Relaxed structures: amorphous Si57Sc29Al14 oxide

A learned potential made each cell by melting and quenching, and set its density. DFT then relaxed only the atoms.

A cell of the glass (Al4O50Sc8Si16), relaxed in r2SCAN:
78
Lattice="10.2539 0 0 0 10.2539 0 0 0 10.2539" pbc="T T T"
O 2.854 7.048 0.08
O 6.605 9.528 0.449
Sc 0.767 1.495 0.527
O 2.774 2.13 0.47
O 7.243 2.754 0.459
Si 5.055 10.057 0.594
Si 8.12 9.707 0.925
O 4.65 3.898 1.303
O 5.008 1.208 1.44
O 6.491 6.058 1.384
O 4.183 8.951 1.383
Si 3.96 2.481 1.615
Si 3.182 7.677 1.576
Si 7.791 2.385 1.916
O 8 0.734 2.015
O 8.696 8.663 2.027
O 9.372 2.815 2.191
Al 5.12 5.33 2.185
O 1.84 8.294 2.321
O 3.887 6.536 2.445
O 0.857 0.986 2.622
Sc 10.14 7.339 2.828
O 1.025 5.709 2.97
O 3.35 2.55 3.104
O 6.936 2.86 3.151
Si 0.006 2.138 3.398
Sc 8.405 9.801 3.798
Sc 1.933 9.727 3.885
O 5.312 4.907 3.962
O 8.721 6.609 3.99
O 3.836 0.085 4.129
O 0.853 3.298 4.145
Si 1.239 4.885 4.299
O 10.2 8.862 4.336
O 6.612 9.843 4.505
O 9.341 1.37 4.552
Sc 6.504 3.421 4.93
O 2.781 4.767 4.917
Sc 3.201 2.161 4.988
Si 5.187 0.1 5.05
Si 4.282 5.373 5.122
O 1.646 0.977 5.341
O 5.263 1.713 5.434
Si 8.903 5.821 5.378
O 8.003 4.511 5.534
O 0.319 5.559 5.481
O 4.366 6.905 5.528
O 2.229 8.435 5.644
Al 0.095 1.276 6.114
O 4.933 4.414 6.337
Si 3.675 8.141 6.342
Sc 0.271 8.174 6.276
O 4.69 9.406 6.321
O 8.801 6.923 6.613
O 0.022 2.7 7.037
O 9.966 10.046 7
O 3.214 2.724 7.333
Si 4.281 3.859 7.773
O 3.361 7.66 7.844
O 7.993 2.891 8.237
Si 9.586 3.391 8.316
O 9.67 4.992 8.375
Al 9.16 6.631 8.39
O 0.147 7.925 8.361
O 3.707 5.151 8.559
O 5.362 2.986 8.659
Al 0.024 9.641 8.726
Sc 3.14 1.297 8.872
Si 3.82 6.713 9.076
O 1.423 0.329 9.221
Si 6.852 3.376 9.263
O 6.819 4.965 9.257
O 4.485 0.064 9.372
O 5.349 7.056 9.455
O 8.037 7.153 9.633
O 10.216 2.787 9.68
Si 6.696 6.362 10.081
O 9.247 10.116 10.092

A cell of the glass (Al4O50Sc8Si16), relaxed in r2SCAN:
78
Lattice="10.2539 0 0 0 10.2539 0 0 0 10.2539" pbc="T T T"
O 1.041 8.668 0.096
O 3.15 1.556 0.196
Si 8.984 5.505 0.261
O 9.102 7.136 0.311
O 5.982 3.065 0.427
Al 5.238 7.73 0.389
O 8.995 9.878 0.401
O 0.239 1.882 0.472
Si 9.872 8.493 0.851
O 3.132 4.081 0.973
O 7.685 4.842 0.984
O 4.794 6.154 1.043
O 7.936 1.932 1.08
O 2.279 6.649 1.06
Si 9.315 1.096 1.195
O 10.224 4.842 1.173
Sc 4.307 2.495 1.491
Si 7.318 3.356 1.638
Si 3.395 5.608 1.624
O 5.583 8.632 1.839
O 9.881 8.49 2.437
O 9.599 0.849 2.799
O 8.632 3.49 2.842
Si 9.9 4.509 2.766
O 6.175 3.263 2.902
O 4.852 0.615 2.958
O 3.139 5.314 3.199
Si 5.81 9.47 3.157
O 3.282 2.546 3.324
O 7.352 9.75 3.427
O 0.748 3.596 3.524
Al 9.059 9.513 3.583
O 9.591 5.808 3.663
Al 2.421 3.981 4.07
Si 4.045 1.388 4.171
Sc 9.384 2.165 4.516
Si 6.207 3.31 4.587
O 5.201 8.953 4.611
O 2.932 0.476 4.92
O 9.491 7.987 5.04
O 5.174 2.127 5.069
O 5.697 4.771 5.068
O 9.361 0.131 5.229
Si 9.865 6.357 5.179
O 7.649 2.994 5.288
O 1.098 6.119 5.68
O 2.405 3.599 5.762
Si 5.344 8.756 6.213
Si 9.773 9.131 6.209
O 8.818 5.777 6.287
Si 2.531 10.048 6.344
O 10.075 2.664 6.367
O 5.947 7.214 6.412
O 1.14 9.238 6.399
Si 5.505 5.589 6.477
O 3.805 9.139 6.828
Al 1.534 2.644 6.917
O 4.042 5.582 7.022
O 6.289 9.696 7.092
Sc 8.395 3.743 7.228
Sc 2.147 5.463 7.264
O 2.356 1.05 7.394
O 6.667 5.053 7.494
O 8.906 8.723 7.525
Sc 7.822 6.687 7.9
O 1.572 3.673 8.341
O 4.809 2.285 8.387
O 7.556 2.424 8.457
O 1.933 6.798 8.691
Sc 7.328 9.616 8.788
Sc 3.976 0.586 8.933
O 8.914 5.197 8.923
Si 6.171 2.2 9.245
O 6.592 7.859 9.358
O 5.991 0.583 9.69
O 3.718 8.474 9.902
Si 2.281 7.636 10.006
Sc 1.706 3.033 10.2

A cell of the glass (Al4O50Sc8Si16), relaxed in r2SCAN:
78
Lattice="10.2539 0 0 0 10.2539 0 0 0 10.2539" pbc="T T T"
Si 6.94 0.579 0.045
Si 2.635 5.062 0.009
O 0.719 0.612 0.059
O 9.606 8.595 0.124
Sc 10.217 6.368 0.189
Sc 2.756 9.881 0.335
O 5.585 1.329 0.524
O 1.264 4.337 0.475
O 6.131 5.081 0.625
Si 7.718 5.206 0.902
O 3.65 5.513 1.165
O 8.249 6.739 1.187
O 7.39 9.835 1.254
O 3.141 1.229 1.494
Al 8.531 8.501 1.524
Si 4.671 1.684 1.824
Si 4.991 4.848 1.783
O 0.829 6.958 1.765
O 4.721 3.289 2.067
O 7.972 4.318 2.234
O 5.316 0.918 3.115
O 5.444 5.577 3.152
O 9.002 9.052 3.151
Al 1.001 6.345 3.4
O 6.394 8.052 3.377
O 10.165 5.004 3.528
Si 8.631 4.705 3.668
Sc 6.921 9.922 3.728
Si 6.303 6.625 4.045
O 2.556 6.013 4.08
O 7.82 6.024 4.305
Si 9.834 8.901 4.558
O 3.127 1.128 4.708
O 8.362 3.545 4.716
O 0.255 7.423 4.665
O 0.68 10.101 4.708
O 8.126 0.975 4.908
Al 4.875 1.226 4.911
O 5.927 2.634 5.128
Si 1.687 0.938 5.399
Si 7.492 2.411 5.404
O 5.504 6.665 5.519
O 5.951 10.163 5.494
O 0.905 2.364 5.629
Sc 3.322 5.981 5.744
O 8.726 8.743 5.775
Sc 9.296 6.509 6.386
O 10.088 4.697 6.54
Si 0.931 3.555 6.737
O 2.454 4.231 6.73
Sc 7.853 0.031 6.804
O 2.022 0.42 6.908
O 7.815 2.254 7.031
O 2.493 7.289 6.959
O 7.542 5.97 7.148
Si 5.993 6.285 7.093
O 4.182 2.069 7.169
O 4.92 5.072 7.32
O 4.316 9.687 7.623
Si 3.397 0.745 7.682
Al 3.885 3.714 7.68
O 0.038 6.966 8.147
O 5.661 7.521 8.094
Si 1.599 7.395 8.249
O 9.392 10.14 8.152
O 0.58 2.905 8.261
Sc 8.738 3.036 8.647
Si 5.203 8.933 8.741
O 6.566 9.892 8.939
O 1.508 8.874 9.017
O 3.009 1.073 9.211
O 3.293 3.864 9.344
Si 0.04 9.692 9.38
O 2.133 6.398 9.464
O 8 1.713 9.853
O 8.674 4.731 9.927
Sc 1.663 2.406 10.005
O 4.349 8.848 10.096

A cell of the glass (Al4O50Sc8Si16), relaxed in r2SCAN:
78
Lattice="10.2539 0 0 0 10.2539 0 0 0 10.2539" pbc="T T T"
Si 6.69 6.403 0.05
O 9.997 5.192 0.142
O 5.044 6.356 0.086
Sc 0.39 1.146 0.16
O 9.02 2.828 0.196
Si 5.842 0.705 0.722
O 4.323 0.172 0.811
Si 2.596 3.867 0.798
O 6.92 9.739 0.815
Si 8.564 9.735 0.768
O 1.412 7.206 0.909
O 4.122 3.56 1.16
O 9.079 8.327 1.376
O 1.672 10.248 1.526
O 6.915 6.911 1.583
O 9.138 0.681 1.765
O 6.241 1.759 1.893
Sc 8.231 2.434 2.045
Si 3.243 10.216 2.017
O 1.861 4.384 2.157
Sc 4.908 7.266 2.253
Sc 0.89 8.405 2.287
O 3.457 8.675 2.531
Al 8.168 7.606 2.77
Sc 5.032 3.096 2.897
O 3.937 5.792 3.038
O 3.584 1.093 3.135
O 6.828 4.042 3.199
O 9.268 3.417 3.346
Si 2.399 5.345 3.383
O 8.752 6.013 3.511
O 1.383 6.617 3.56
O 6.731 8.175 3.705
O 9.659 8.286 3.739
Si 8.226 4.497 3.915
Al 10.12 6.787 4.467
O 2.396 4.511 4.751
O 4.815 2.671 4.924
O 7.771 0.048 5
Sc 3.904 0.832 5.13
Si 6.673 9.07 5.073
O 5.188 9.656 5.21
O 8.239 4.685 5.528
O 0.153 6.581 6.128
O 8.789 2.293 6.163
Si 8.488 0.718 6.302
O 2.241 0.813 6.296
O 7.073 8.201 6.42
Al 2.347 4.518 6.456
Al 5.163 3.063 6.585
O 9.882 10.231 6.601
Si 8.189 3.667 6.788
O 1.629 8.642 7.042
Si 1.151 10.186 7.131
O 6.653 3.528 7.213
O 2.49 6.138 7.188
Si 1.171 7.11 7.233
O 4.751 1.431 7.27
O 1.371 3.385 7.288
O 3.88 3.98 7.379
O 7.383 0.628 7.482
O 5.183 6.764 7.533
Si 6.263 7.912 7.807
Si 5.911 0.599 8.102
Sc 2.517 2.205 8.136
O 8.981 4.18 8.108
O 5.507 9.297 8.279
O 1.329 0.613 8.609
Sc 4.04 5.71 8.594
O 0.616 6.907 8.721
O 7.174 7.39 9.083
O 5.968 1.384 9.52
Si 8.846 4.271 9.717
O 9.315 10.109 9.673
O 2.379 5.157 9.939
O 7.406 4.948 10.116
Si 0.996 6.143 10.078
O 1.935 2.629 10.223

A cell of the glass (Al4O50Sc8Si16), relaxed in r2SCAN:
78
Lattice="10.2539 0 0 0 10.2539 0 0 0 10.2539" pbc="T T T"
O 7.119 7.148 0.064
Al 5.413 7.236 0.076
Si 9.799 4.136 0.408
Sc 3.821 9.787 0.394
O 3.378 3.157 0.54
Si 8.617 6.862 0.509
O 1.033 4.284 1.014
O 8.831 5.311 1.038
O 9.037 2.792 1.066
O 9.093 0.261 1.233
Sc 4.933 4.057 1.244
O 4.314 7.844 1.316
Si 2.236 3.361 1.656
O 8.984 7.823 1.743
O 1.575 2.01 2.223
O 6.049 2.608 2.224
Si 8.589 9.314 2.198
O 7.021 9.51 2.484
Sc 7.761 3.57 2.678
O 3.181 4.132 2.83
O 6.518 5.225 2.805
O 4.241 9.815 2.821
Si 4.073 8.186 2.895
Sc 5.959 0.771 3.044
Sc 10.12 1.454 2.953
O 2.551 7.727 3.296
O 9.599 9.655 3.403
O 9.637 3.513 3.6
O 7.908 1.653 3.797
O 5.113 7.328 3.79
O 0.685 5.767 3.866
Si 6.026 6.014 4.15
Si 1.54 7.059 4.387
Si 0.182 4.416 4.677
O 0.746 0.889 4.79
Sc 3.403 4.224 4.852
O 5.178 4.942 5.019
O 7.256 6.544 5.094
Al 10.064 9.644 5.087
O 1.471 3.491 5.244
O 0.723 8.158 5.198
O 6.05 1.035 5.322
Si 7.752 1.271 5.409
O 2.536 6.199 5.42
O 3.646 2.039 5.643
Al 1.823 1.788 5.81
O 8.546 10.193 5.801
O 9.601 4.817 5.969
Si 4.843 1.237 6.445
O 7.978 2.495 6.39
Si 7.332 6.792 6.704
O 4.538 10 6.982
Si 2.623 6.325 7.072
O 8.81 7.287 7.145
O 6.177 7.879 7.07
O 1.788 0.98 7.31
O 3.534 7.632 7.301
Sc 8.608 4.022 7.399
O 3.413 4.954 7.393
O 6.964 5.379 7.501
Si 4.814 8.542 7.624
O 5.32 2.127 7.742
O 1.155 6.565 7.7
O 0.337 9.086 7.946
Si 10.139 7.539 8.073
Sc 5.171 4.62 8.342
Si 1.128 0.177 8.544
O 9.61 4.039 9.088
O 0.073 1.163 9.215
O 7.501 1.356 9.202
O 4.921 8.57 9.243
Si 5.989 1.84 9.29
O 9.692 7.129 9.577
O 2.248 9.918 9.602
O 5.97 3.399 9.767
O 4.838 5.64 9.98
O 5.098 0.899 10.218
Al 8.937 1.357 10.152

A cell of the glass (Al4O50Sc8Si16), relaxed in r2SCAN:
78
Lattice="10.2539 0 0 0 10.2539 0 0 0 10.2539" pbc="T T T"
Si 2.549 1.326 0.095
O 3.387 10.222 0.541
O 7.243 3.26 0.579
Si 7.529 1.693 0.798
Al 7.775 4.82 1.137
O 1.912 2.307 1.2
Si 1.405 6.914 1.214
O 6.366 5.811 1.295
O 4.957 7.991 1.412
O 9.011 1.644 1.512
Sc 0.51 3.588 1.555
O 1.438 5.318 1.581
Si 3.729 9.084 1.65
O 6.489 0.937 1.847
O 2.487 8.048 1.834
O 0.114 7.442 2.088
Si 5.338 6.598 2.192
O 3.999 5.699 2.514
O 8.859 4.585 2.567
O 4.279 10.008 2.893
Al 9.425 1.068 3.104
Si 5.594 0.697 3.159
O 0.3 2.495 3.314
O 9.523 9.589 3.26
Si 10.066 8.113 3.517
O 2.598 3.657 3.739
O 5.997 6.826 3.704
Si 3.309 5.105 3.848
O 5.346 2.073 3.943
O 6.43 9.974 4.272
Si 1.411 2.813 4.428
Sc 9.03 5.025 4.419
O 2.159 6.06 4.487
O 9.263 6.991 4.455
O 8.525 1.356 4.581
O 0.99 8.394 4.705
O 4.541 4.953 4.93
O 1.823 1.362 4.961
Si 5.84 5.936 5.057
O 3.604 8.103 5.236
Si 7.63 0.267 5.319
Si 2.186 7.448 5.343
O 7.145 4.964 5.362
O 0.598 3.779 5.505
Sc 5.24 8.936 5.841
O 4.188 0.432 5.917
Sc 5.286 2.189 5.892
O 8.1 9.141 6.038
Si 2.772 1.085 6.249
O 5.747 6.915 6.32
O 6.823 0.975 6.554
O 3.273 2.604 6.637
Sc 9.855 8.227 6.608
O 1.608 7.23 6.865
O 8.936 4.105 7.057
O 1.904 0.157 7.23
Si 0.232 3.686 7.154
Al 7.233 4.424 7.15
O 5.714 3.576 7.326
O 0.292 2.152 7.644
O 9.367 6.848 7.84
O 5.517 8.985 7.815
O 9.697 9.842 7.927
O 1.306 4.589 7.978
Si 0.64 0.641 8.162
Sc 3.84 3.754 8.22
Sc 7.407 9.811 8.288
O 7.035 5.658 8.355
O 3.72 5.857 8.431
Al 1.946 6.247 8.364
Sc 5.512 7.101 8.368
Si 8.288 6.556 9.009
O 7.413 7.922 9.225
O 3.455 2.251 9.373
O 1.197 0.697 9.649
O 7.469 0.864 9.673
O 1.459 7.021 9.853
O 8.822 5.667 10.237
